Relaxed structures from a DFT study of SiMeCl3 adsorbed on α-cristobalite SiO2(101) with 4.9 single silanols per nm²

They can include metastable forms and reference structures, such as a clean host or a free molecule. Learned potentials proposed many of the starting structures, and made any amorphous part.

A slab (CCl3H19O64Si33), relaxed in r2SCAN+rVV10 with the first 40 atoms held:
120
Lattice="12.8567 0 0 -2.0524 12.6918 0 0 0 29" pbc="T T F"
H 7.08 2.814 5
H 3.353 5.987 5
H -0.375 9.16 5
H 8.755 12.333 5
H 1.73 0.184 5.474
H 10.859 3.357 5.474
H 7.132 6.53 5.474
H 3.405 9.703 5.474
O 5.86 1.102 6.332
O 2.133 4.275 6.332
O 11.262 7.448 6.332
O 7.535 10.621 6.332
Si 6.589 2.542 6.355
Si 2.862 5.715 6.355
Si -0.866 8.888 6.355
Si 8.264 12.061 6.355
Si 2.254 0.294 6.843
O 9.267 0.518 6.773
Si 11.383 3.467 6.843
O 5.539 3.691 6.773
Si 7.656 6.64 6.843
O 1.812 6.864 6.773
Si 3.929 9.813 6.843
O 10.941 10.037 6.773
O 0 2.816 6.898
O 9.129 5.989 6.898
O 5.402 9.162 6.898
O 1.675 12.335 6.898
Si 5.232 0.017 7.345
O 2.383 1.84 7.29
Si 1.505 3.19 7.345
O 11.512 5.013 7.29
Si 10.634 6.363 7.345
O 7.785 8.186 7.29
Si 6.907 9.536 7.345
O 4.058 11.358 7.29
O 7.806 2.577 7.414
O 4.078 5.75 7.414
O 0.351 8.923 7.414
O 9.48 12.096 7.414
Si 9.102 1.72 7.845
O 10.409 2.669 7.867
Si 5.379 4.893 7.85
O 6.681 5.848 7.863
Si 1.651 8.065 7.854
O 2.953 9.02 7.863
Si 10.778 11.238 7.855
O -0.774 12.191 7.865
O 5.247 0.65 8.829
O 1.538 3.8 8.839
O 10.662 6.993 8.83
O 6.941 10.182 8.82
O 8.861 1.147 9.334
O 5.194 4.323 9.348
O 1.468 7.493 9.354
O 10.571 10.679 9.358
O 9.266 5.283 10.249
O 5.501 8.48 10.2
O 1.749 11.672 10.249
Si 4.588 0.397 10.277
O 0.109 2.136 10.287
Si 0.903 3.55 10.299
Si 10.02 6.718 10.28
Si 6.272 9.902 10.254
O 3.58 1.605 10.633
O -0.115 4.76 10.628
O 8.979 7.902 10.631
O 5.234 11.086 10.604
Si 9.378 1.304 10.854
Si 5.692 4.527 10.876
Si 1.952 7.695 10.889
Si 11.052 10.852 10.896
O 10.847 0.657 10.997
O 7.163 3.899 11.094
O 3.431 7.091 11.119
O -0.329 10.24 11.097
O 9.516 2.853 11.299
O 5.819 6.089 11.265
O 2.056 9.259 11.277
O -1.704 12.405 11.337
O 5.76 0.394 11.393
Si 12.36 1.09 11.361
O 2.058 3.558 11.428
Si 8.709 4.252 11.373
O 11.184 6.746 11.401
Si 4.978 7.463 11.357
O 7.431 9.914 11.383
Si 1.209 10.63 11.374
Si 5.017 12.212 11.745
O 8.345 0.515 11.815
Si 3.406 2.73 11.795
O 4.65 3.759 11.834
Si -0.347 5.89 11.768
O 0.915 6.899 11.839
Si 8.743 9.046 11.755
O 10.016 10.038 11.838
O 12.485 1.849 12.797
O 8.89 4.929 12.845
O 5.201 8.179 12.807
O 1.354 11.314 12.844
O -0.67 5.182 13.195
H 6.101 8.128 13.158
O 8.375 8.351 13.182
H 2.247 11.384 13.202
O 4.709 11.506 13.18
H 2.889 1.199 13.333
O 3.32 2.056 13.261
H 9.753 4.811 13.263
H 4.996 10.592 13.29
H -0.271 4.319 13.355
H 8.775 7.497 13.377
H 12.042 1.446 13.552
H 7.738 2.263 13.688
Cl 10.207 0.004 14.538
H 6.984 1.041 14.728
C 7.615 1.932 14.719
H 7.122 2.723 15.285
Cl 10.502 3.167 15.376
Si 9.237 1.553 15.48
Cl 9.032 1.042 17.438

A slab (CCl3H19O64Si33), relaxed in r2SCAN+rVV10 with the first 40 atoms held:
120
Lattice="12.8567 0 0 -2.0524 12.6918 0 0 0 29" pbc="T T F"
H 7.08 2.814 5
H 3.353 5.987 5
H -0.375 9.16 5
H 8.755 12.333 5
H 1.73 0.184 5.474
H 10.859 3.357 5.474
H 7.132 6.53 5.474
H 3.405 9.703 5.474
O 5.86 1.102 6.332
O 2.133 4.275 6.332
O 11.262 7.448 6.332
O 7.535 10.621 6.332
Si 6.589 2.542 6.355
Si 2.862 5.715 6.355
Si -0.866 8.888 6.355
Si 8.264 12.061 6.355
Si 2.254 0.294 6.843
O 9.267 0.518 6.773
Si 11.383 3.467 6.843
O 5.539 3.691 6.773
Si 7.656 6.64 6.843
O 1.812 6.864 6.773
Si 3.929 9.813 6.843
O 10.941 10.037 6.773
O 0 2.816 6.898
O 9.129 5.989 6.898
O 5.402 9.162 6.898
O 1.675 12.335 6.898
Si 5.232 0.017 7.345
O 2.383 1.84 7.29
Si 1.505 3.19 7.345
O 11.512 5.013 7.29
Si 10.634 6.363 7.345
O 7.785 8.186 7.29
Si 6.907 9.536 7.345
O 4.058 11.358 7.29
O 7.806 2.577 7.414
O 4.078 5.75 7.414
O 0.351 8.923 7.414
O 9.48 12.096 7.414
Si 1.652 8.067 7.846
Si 9.105 1.718 7.853
O 10.407 2.675 7.864
Si 5.378 4.891 7.853
O 6.679 5.848 7.864
O 2.953 9.022 7.863
Si 10.78 11.237 7.852
O -0.776 12.194 7.863
O 5.26 0.668 8.818
O 1.497 3.828 8.83
O 10.654 7 8.827
O 6.92 10.173 8.828
O 8.915 1.141 9.349
O 5.185 4.314 9.35
O 1.47 7.489 9.342
O 10.598 10.642 9.343
O 9.176 5.356 10.244
O 1.712 11.724 10.216
Si 4.569 0.437 10.251
O 0.043 2.212 10.302
Si 0.843 3.619 10.29
Si 9.97 6.767 10.265
O 5.471 8.529 10.273
Si 6.256 9.946 10.275
O 3.561 1.652 10.576
O -0.14 4.852 10.64
O 8.962 7.987 10.588
O 5.242 11.159 10.605
Si 9.391 1.357 10.884
Si 5.663 4.522 10.885
Si 1.947 7.739 10.866
Si 11.069 10.875 10.876
O 10.853 0.732 11.137
O 7.134 3.91 11.127
O 3.403 7.107 11.142
O -0.316 10.266 11.143
O 9.517 2.926 11.245
O 2.087 9.311 11.207
O -1.669 12.446 11.209
O 5.78 6.09 11.252
O 5.72 0.44 11.389
Si 12.397 1.12 11.399
O 2.025 3.636 11.396
Si 8.677 4.297 11.373
O 11.115 6.782 11.407
Si 4.954 7.466 11.389
O 7.419 9.972 11.401
Si 1.228 10.67 11.354
Si 3.336 2.757 11.742
Si 8.741 9.104 11.744
Si 5.001 12.289 11.743
O 8.322 0.593 11.831
O 4.616 3.74 11.837
Si -0.381 5.989 11.772
O 0.867 7.017 11.825
O 10.015 10.098 11.829
O 8.895 4.968 12.842
O 1.469 11.34 12.821
O -0.264 1.709 12.895
O 5.161 8.112 12.872
O 2.983 2.022 13.15
H 2.381 11.311 13.144
H 0.644 1.778 13.218
H 9.765 4.847 13.241
O -0.679 5.357 13.237
H 6.055 8.058 13.235
O 8.397 8.381 13.161
O 4.637 11.587 13.169
H 3.37 1.157 13.319
H 8.82 7.536 13.349
H 5.157 10.826 13.444
H 0.049 4.949 13.716
H 2.956 8.737 13.892
H 1.224 8.414 14.141
Cl 2.714 5.372 14.248
C 2.189 8.519 14.638
H 2.132 9.347 15.346
Si 2.629 6.975 15.523
Cl 4.451 7.146 16.424
Cl 1.236 6.536 16.949

A slab (CCl3H19O64Si33), relaxed in r2SCAN+rVV10 with the first 40 atoms held:
120
Lattice="12.8567 0 0 -2.0524 12.6918 0 0 0 29" pbc="T T F"
H 7.08 2.814 5
H 3.353 5.987 5
H -0.375 9.16 5
H 8.755 12.333 5
H 1.73 0.184 5.474
H 10.859 3.357 5.474
H 7.132 6.53 5.474
H 3.405 9.703 5.474
O 5.86 1.102 6.332
O 2.133 4.275 6.332
O 11.262 7.448 6.332
O 7.535 10.621 6.332
Si 6.589 2.542 6.355
Si 2.862 5.715 6.355
Si -0.866 8.888 6.355
Si 8.264 12.061 6.355
Si 2.254 0.294 6.843
O 9.267 0.518 6.773
Si 11.383 3.467 6.843
O 5.539 3.691 6.773
Si 7.656 6.64 6.843
O 1.812 6.864 6.773
Si 3.929 9.813 6.843
O 10.941 10.037 6.773
O 0 2.816 6.898
O 9.129 5.989 6.898
O 5.402 9.162 6.898
O 1.675 12.335 6.898
Si 5.232 0.017 7.345
O 2.383 1.84 7.29
Si 1.505 3.19 7.345
O 11.512 5.013 7.29
Si 10.634 6.363 7.345
O 7.785 8.186 7.29
Si 6.907 9.536 7.345
O 4.058 11.358 7.29
O 7.806 2.577 7.414
O 4.078 5.75 7.414
O 0.351 8.923 7.414
O 9.48 12.096 7.414
Si 9.105 1.718 7.854
O 10.408 2.673 7.864
Si 5.378 4.895 7.852
O 6.682 5.846 7.865
Si 1.646 8.065 7.851
O 2.954 9.013 7.866
Si 10.781 11.239 7.852
O -0.774 12.195 7.863
O 5.267 0.655 8.824
O 1.54 3.823 8.828
O 10.648 6.997 8.827
O 6.939 10.149 8.837
O 1.398 7.499 9.343
O 8.907 1.15 9.355
O 5.179 4.348 9.36
O 10.599 10.674 9.353
O 0.07 2.145 10.214
O 1.804 11.617 10.209
Si 4.604 0.362 10.259
Si 0.867 3.554 10.264
O 9.219 5.321 10.258
Si 9.998 6.744 10.278
O 5.494 8.476 10.261
Si 6.294 9.888 10.29
O 3.549 1.537 10.599
O -0.148 4.757 10.61
O 8.978 7.941 10.634
O 5.272 11.098 10.617
Si 9.383 1.342 10.892
Si 5.643 4.513 10.901
Si 1.916 7.661 10.867
Si 11.08 10.879 10.887
O 3.389 7.021 10.994
O 10.86 0.735 11.117
O 7.124 3.918 11.128
O -0.301 10.269 11.118
O 9.492 2.903 11.291
O 2.053 9.214 11.296
O -1.658 12.444 11.278
O 5.76 0.395 11.389
Si 12.403 1.12 11.363
O 2.023 3.537 11.399
Si 8.671 4.289 11.385
O 5.727 6.058 11.379
O 11.173 6.754 11.388
Si 4.899 7.45 11.364
O 7.448 9.899 11.419
Si 1.251 10.612 11.364
Si 3.342 2.666 11.743
O 8.342 0.544 11.84
O 4.617 3.657 11.813
Si -0.379 5.877 11.759
O 0.902 6.862 11.844
Si 8.791 9.068 11.793
O 10.031 10.104 11.831
Si 5.03 12.224 11.755
O -0.253 1.836 12.817
O 5.03 8.249 12.776
O 1.475 11.343 12.809
O 8.83 4.972 12.857
H 3.273 0.991 13.215
H 0.63 1.761 13.201
O 3.056 1.931 13.171
H 9.729 5.029 13.208
O -0.726 5.152 13.173
H 2.375 11.288 13.162
O 4.683 11.504 13.173
H -0.42 4.245 13.291
H 8.422 7.455 13.293
O 8.666 8.384 13.251
H 5.049 10.621 13.308
H 5.094 7.737 13.59
H 6.354 3.693 13.901
Cl 3.375 5.512 14.262
H 5.143 2.691 14.723
C 5.854 3.509 14.852
Si 4.979 5.011 15.429
Cl 6.251 6.632 15.39
H 6.604 3.223 15.592
Cl 4.315 4.791 17.34

A slab (CCl3H19O64Si33), relaxed in r2SCAN+rVV10 with the first 40 atoms held:
120
Lattice="12.8567 0 0 -2.0524 12.6918 0 0 0 29" pbc="T T F"
H 7.08 2.814 5
H 3.353 5.987 5
H -0.375 9.16 5
H 8.755 12.333 5
H 1.73 0.184 5.474
H 10.859 3.357 5.474
H 7.132 6.53 5.474
H 3.405 9.703 5.474
O 5.86 1.102 6.332
O 2.133 4.275 6.332
O 11.262 7.448 6.332
O 7.535 10.621 6.332
Si 6.589 2.542 6.355
Si 2.862 5.715 6.355
Si -0.866 8.888 6.355
Si 8.264 12.061 6.355
Si 2.254 0.294 6.843
O 9.267 0.518 6.773
Si 11.383 3.467 6.843
O 5.539 3.691 6.773
Si 7.656 6.64 6.843
O 1.812 6.864 6.773
Si 3.929 9.813 6.843
O 10.941 10.037 6.773
O 0 2.816 6.898
O 9.129 5.989 6.898
O 5.402 9.162 6.898
O 1.675 12.335 6.898
Si 5.232 0.017 7.345
O 2.383 1.84 7.29
Si 1.505 3.19 7.345
O 11.512 5.013 7.29
Si 10.634 6.363 7.345
O 7.785 8.186 7.29
Si 6.907 9.536 7.345
O 4.058 11.358 7.29
O 7.806 2.577 7.414
O 4.078 5.75 7.414
O 0.351 8.923 7.414
O 9.48 12.096 7.414
Si 9.107 1.721 7.846
O 10.408 2.677 7.864
Si 5.378 4.891 7.852
O 6.679 5.848 7.863
Si 1.651 8.065 7.853
O 2.952 9.021 7.863
Si 10.78 11.237 7.853
O -0.775 12.194 7.864
O 5.252 0.654 8.827
O 1.518 3.827 8.827
O 10.662 7.015 8.818
O 6.9 10.174 8.83
O 8.925 1.143 9.342
O 5.195 4.296 9.342
O 1.461 7.487 9.349
O 10.587 10.66 9.35
O 9.167 5.379 10.216
O 1.722 11.702 10.245
Si 4.569 0.421 10.265
O 0.07 2.183 10.274
Si 0.854 3.6 10.275
Si 9.971 6.784 10.251
O 5.446 8.559 10.302
Si 6.246 9.965 10.29
O 3.56 1.641 10.588
O -0.16 4.813 10.606
O 8.963 7.999 10.575
O 5.263 11.198 10.64
Si 9.403 1.394 10.866
Si 5.667 4.529 10.876
Si 1.937 7.703 10.884
Si 11.066 10.867 10.884
O 10.859 0.762 11.144
O 7.139 3.92 11.141
O 3.399 7.077 11.136
O -0.321 10.255 11.125
O 9.542 2.966 11.207
O 5.786 6.1 11.209
O 2.062 9.272 11.245
O -1.674 12.435 11.251
O 5.714 0.436 11.408
Si 12.409 1.12 11.39
O 2.017 3.627 11.4
Si 8.683 4.325 11.353
O 11.123 6.786 11.388
Si 4.943 7.466 11.398
O 7.427 9.983 11.396
Si 1.223 10.643 11.373
Si 3.34 2.758 11.744
Si -0.401 5.943 11.743
Si 8.738 9.103 11.742
O 8.322 0.672 11.826
O 4.614 3.751 11.829
O 0.869 6.938 11.831
O 10.018 10.086 11.837
Si 5.022 12.336 11.772
O 8.923 4.996 12.821
O 1.438 11.313 12.843
O -0.238 1.765 12.872
O 5.138 8.054 12.895
H 9.834 4.965 13.145
O 8.386 8.368 13.15
H 0.658 1.714 13.232
O 2.994 2.036 13.161
O -0.766 5.242 13.169
H 6.046 8.124 13.218
H 2.308 11.191 13.243
O 4.725 11.703 13.237
H 3.418 1.192 13.35
H 8.771 7.502 13.317
H -0.242 4.486 13.448
H 5.455 11.3 13.718
H 10.425 2.389 13.897
H 8.687 2.082 14.126
Cl 8.107 11.72 14.249
C 9.647 2.179 14.633
H 9.589 3.007 15.341
Si 10.063 0.631 15.524
Cl 11.871 0.791 16.453
Cl 8.644 0.199 16.926
